Relaxed structures: P63/mmc MoSe2(0001) on P-3m1 ZrSe2(0001)

4 cells of MoSe2(0001) on 3 of ZrSe2(0001), with [2-1-10] along [1-100]; the film is strained by −0.7% and −0.7% in the plane and +0.6% along its normal. The learned potential PET-MAD placed the film on the substrate, for up to three pairs of terminations. DFT then relaxed up to 6 Å on each side of the interface, with the rest of the substrate held and the rest of the film rigid, and the same atoms of each slab alone.

The interface (16 Mo, 56 Se and 12 Zr atoms), relaxed in r2SCAN+rVV10:
84
Lattice="0 6.5747 0 -5.6939 -3.2873 0 0 0 61.44" pbc="T T F"
Se -5.692 1.095 6.677
Se -1.897 1.095 6.677
Se -3.795 4.383 6.677
Zr -3.801 -0.009 8.24
Zr -1.903 3.279 8.24
Zr -0.005 6.566 8.24
Se -1.899 -1.095 9.797
Se -3.797 2.193 9.797
Se -0.002 2.193 9.797
Se -3.796 -2.192 12.816
Se -1.898 1.096 12.816
Se 0 4.383 12.816
Zr -3.796 0 14.383
Zr 0 0 14.383
Zr -1.898 3.287 14.383
Se -1.898 -1.096 15.951
Se -3.796 2.192 15.951
Se 0 2.192 15.951
Se -3.796 -2.192 19.008
Se -1.898 1.096 19.008
Se 0 4.383 19.008
Zr -3.796 0 20.576
Zr 0 0 20.576
Zr -1.898 3.287 20.576
Se -1.898 -1.096 22.143
Se -3.796 2.192 22.143
Se 0 2.192 22.143
Se -1.906 1.087 25.147
Se -3.806 4.371 25.147
Se -0.005 4.371 25.146
Zr -3.806 -0.01 26.711
Zr -1.906 3.273 26.71
Zr -0.006 6.564 26.71
Se -3.804 2.181 28.282
Se -0.008 2.18 28.282
Se -1.906 5.468 28.255
Se -4.759 0.515 31.655
Se -1.913 2.155 31.655
Se -4.759 3.801 31.656
Se -1.913 5.444 31.674
Mo -3.811 -1.13 33.324
Mo -0.963 0.513 33.324
Mo -3.81 2.157 33.32
Mo -0.963 3.8 33.323
Se -4.759 0.514 34.986
Se -1.913 2.157 34.986
Se -4.759 3.8 34.986
Se -1.912 5.444 34.99
Se -3.813 -1.131 38.207
Se -0.966 0.513 38.207
Se -3.813 2.156 38.207
Se -0.966 3.8 38.207
Mo -4.761 0.512 39.874
Mo -1.914 2.156 39.874
Mo -4.761 3.799 39.874
Mo -1.914 5.443 39.874
Se -3.813 -1.132 41.541
Se -0.966 0.512 41.541
Se -3.813 2.155 41.541
Se -0.966 3.799 41.541
Se -4.761 0.51 44.815
Se -1.914 2.154 44.815
Se -4.761 3.797 44.815
Se -1.914 5.441 44.815
Mo -3.813 -1.134 46.481
Mo -0.966 0.51 46.481
Mo -3.813 2.154 46.481
Mo -0.966 3.797 46.481
Se -4.761 0.51 48.147
Se -1.914 2.154 48.147
Se -4.761 3.798 48.147
Se -1.914 5.441 48.147
Se -3.814 -1.129 51.425
Se -0.967 0.514 51.425
Se -3.814 2.158 51.425
Se -0.967 3.802 51.425
Mo -4.761 0.514 53.082
Mo -1.914 2.157 53.082
Mo -4.761 3.801 53.082
Mo -1.914 5.444 53.082
Se -3.811 -1.13 54.745
Se -0.964 0.514 54.745
Se -3.811 2.157 54.745
Se -0.964 3.801 54.745

The strained slab of P63/mmc MoSe2(0001) alone (16 Mo and 32 Se atoms), relaxed in r2SCAN+rVV10:
48
Lattice="0 6.5747 0 -5.6939 -3.2873 0 0 0 38.4" pbc="T T F"
Se -4.762 0.506 7.642
Se -1.915 2.15 7.642
Se -4.762 3.793 7.643
Se -1.915 5.437 7.642
Mo -3.813 -1.137 9.306
Mo -0.967 0.506 9.306
Mo -3.813 2.15 9.306
Mo -0.966 3.793 9.306
Se -4.762 0.506 10.97
Se -1.915 2.15 10.97
Se -4.762 3.793 10.97
Se -1.915 5.437 10.97
Se -3.824 -1.145 14.232
Se -0.977 0.499 14.232
Se -3.824 2.142 14.232
Se -0.977 3.786 14.232
Mo -4.772 0.498 15.899
Mo -1.925 2.142 15.899
Mo -4.772 3.785 15.899
Mo -1.925 5.429 15.899
Se -3.824 -1.146 17.566
Se -0.977 0.498 17.566
Se -3.824 2.142 17.566
Se -0.977 3.785 17.566
Se -4.772 0.496 20.839
Se -1.925 2.14 20.839
Se -4.772 3.784 20.839
Se -1.925 5.427 20.839
Mo -3.825 -1.147 22.505
Mo -0.978 0.496 22.505
Mo -3.825 2.14 22.505
Mo -0.978 3.784 22.505
Se -4.772 0.496 24.171
Se -1.925 2.14 24.171
Se -4.772 3.784 24.171
Se -1.925 5.427 24.171
Se -3.825 -1.143 27.45
Se -0.978 0.5 27.45
Se -3.825 2.144 27.45
Se -0.978 3.788 27.45
Mo -4.772 0.5 29.106
Mo -1.926 2.143 29.106
Mo -4.772 3.787 29.106
Mo -1.926 5.431 29.106
Se -3.823 -1.144 30.769
Se -0.976 0.5 30.769
Se -3.823 2.144 30.769
Se -0.976 3.787 30.769
